Relaxed surfaces of Mn3Pd5PbCu (P4/mmm)

Miller indices refer to the conventional cell with roughly a = 4.0 Å, c = 18.7 Å. A slab's termination, or an adsorbate's site, needn't be the most stable one. Unless it was free, the lattice is the bulk crystal's, which may come from another functional.

A (001) slab (2 Cu, 6 Mn, 2 Pb and 10 Pd atoms, net moment 0.1 μB), relaxed in RPBE with the first 12 atoms held:
20
Lattice="4.0827 0 0 0 4.0827 0 0 0 31.6178" pbc="T T F"
Pd 2.041 0 10.865
Pd 0 2.041 10.865
Mn 0 0 12.702
Mn 2.041 2.041 12.724
Pd 2.041 0 14.52
Pd 0 2.041 14.52
Pb 0 0 16.606
Cu 2.041 2.041 16.618
Pd 2.041 0 18.685
Pd 0 2.041 18.685
Mn 0 0 20.507
Mn 2.041 2.041 20.507
Pd 2.041 0 7.283
Pd 0 2.041 7.283
Mn 0 0 8.982
Mn 2.041 2.041 8.982
Pd 2.041 0 22.314
Pd 0 2.041 22.314
Cu 2.041 2.041 24.045
Pb 0 0 24.606

A (001) slab with H added as an adsorbate (4 Cu, 1 H, 12 Mn, 4 Pb and 20 Pd atoms), relaxed in RPBE with the first 32 atoms held:
41
Lattice="4.0827 4.0827 0 -4.0827 4.0827 0 0 0 31.6178" pbc="T T F"
Pb 0 0 5.762
Pb 0 4.083 5.762
Cu -2.041 2.041 6.322
Cu 2.041 2.041 6.322
Pd 0 2.041 8.054
Pd -2.041 4.083 8.054
Pd 2.041 4.083 8.054
Pd 0 6.124 8.054
Mn 0 0 9.861
Mn -2.041 2.041 9.861
Mn 2.041 2.041 9.861
Mn 0 4.083 9.861
Pd 0 2.041 11.683
Pd -2.041 4.083 11.683
Pd 2.041 4.083 11.683
Pd 0 6.124 11.683
Cu -2.041 2.041 13.749
Cu 2.041 2.041 13.749
Pb 0 0 13.762
Pb 0 4.083 13.762
Pd 0 2.041 15.848
Pd -2.041 4.083 15.848
Pd 2.041 4.083 15.848
Pd 0 6.124 15.848
Mn -2.041 2.041 17.644
Mn 2.041 2.041 17.644
Mn 0 0 17.666
Mn 0 4.083 17.666
Pd 0 2.041 19.503
Pd -2.041 4.083 19.503
Pd 2.041 4.083 19.503
Pd 0 6.124 19.503
Mn -0.006 0.006 21.385
Mn -2.035 2.035 21.385
Mn -0.007 4.089 21.361
Mn -2.035 6.117 21.36
Pd 0.019 2.06 23.136
Pd -2.031 4.093 23.07
Pd 2.023 4.064 23.136
Pd -0.01 6.114 23.07
H -1.027 1.027 24.04

A (001) slab with H added as an adsorbate (4 Cu, 1 H, 12 Mn, 4 Pb and 20 Pd atoms, net moment 0.1 μB), relaxed in RPBE with the first 32 atoms held:
41
Lattice="4.0827 4.0827 0 -4.0827 4.0827 0 0 0 31.6178" pbc="T T F"
Pb 0 0 5.762
Pb 0 4.083 5.762
Cu -2.041 2.041 6.322
Cu 2.041 2.041 6.322
Pd 0 2.041 8.054
Pd -2.041 4.083 8.054
Pd 2.041 4.083 8.054
Pd 0 6.124 8.054
Mn 0 0 9.861
Mn -2.041 2.041 9.861
Mn 2.041 2.041 9.861
Mn 0 4.083 9.861
Pd 0 2.041 11.683
Pd -2.041 4.083 11.683
Pd 2.041 4.083 11.683
Pd 0 6.124 11.683
Cu -2.041 2.041 13.749
Cu 2.041 2.041 13.749
Pb 0 0 13.762
Pb 0 4.083 13.762
Pd 0 2.041 15.848
Pd -2.041 4.083 15.848
Pd 2.041 4.083 15.848
Pd 0 6.124 15.848
Mn -2.041 2.041 17.644
Mn 2.041 2.041 17.644
Mn 0 0 17.666
Mn 0 4.083 17.666
Pd 0 2.041 19.503
Pd -2.041 4.083 19.503
Pd 2.041 4.083 19.503
Pd 0 6.124 19.503
Mn -2.041 2.041 21.357
Mn -4.081 4.081 21.38
Mn -0.001 4.083 21.38
Mn -2.041 6.124 21.383
Pd -0.006 2.04 23.103
Pd -2.04 4.075 23.11
Pd 2.042 4.089 23.103
Pd 0.008 6.123 23.11
H -2.063 2.063 23.394

A (001) slab (4 Cu, 12 Mn, 4 Pb and 20 Pd atoms), relaxed in RPBE with the first 32 atoms held:
40
Lattice="4.0827 4.0827 0 -4.0827 4.0827 0 0 0 31.6178" pbc="T T F"
Pb 0 0 5.762
Pb 0 4.083 5.762
Cu -2.041 2.041 6.322
Cu 2.041 2.041 6.322
Pd 0 2.041 8.054
Pd -2.041 4.083 8.054
Pd 2.041 4.083 8.054
Pd 0 6.124 8.054
Mn 0 0 9.861
Mn -2.041 2.041 9.861
Mn 2.041 2.041 9.861
Mn 0 4.083 9.861
Pd 0 2.041 11.683
Pd -2.041 4.083 11.683
Pd 2.041 4.083 11.683
Pd 0 6.124 11.683
Cu -2.041 2.041 13.749
Cu 2.041 2.041 13.749
Pb 0 0 13.762
Pb 0 4.083 13.762
Pd 0 2.041 15.848
Pd -2.041 4.083 15.848
Pd 2.041 4.083 15.848
Pd 0 6.124 15.848
Mn -2.041 2.041 17.644
Mn 2.041 2.041 17.644
Mn 0 0 17.666
Mn 0 4.083 17.666
Pd 0 2.041 19.503
Pd -2.041 4.083 19.503
Pd 2.041 4.083 19.503
Pd 0 6.124 19.503
Mn -2.041 2.041 21.385
Mn -4.082 4.082 21.386
Mn 0 4.083 21.386
Mn -2.041 6.123 21.386
Pd 0 2.041 23.084
Pd -2.041 4.081 23.086
Pd 2.042 4.083 23.084
Pd 0.001 6.123 23.086
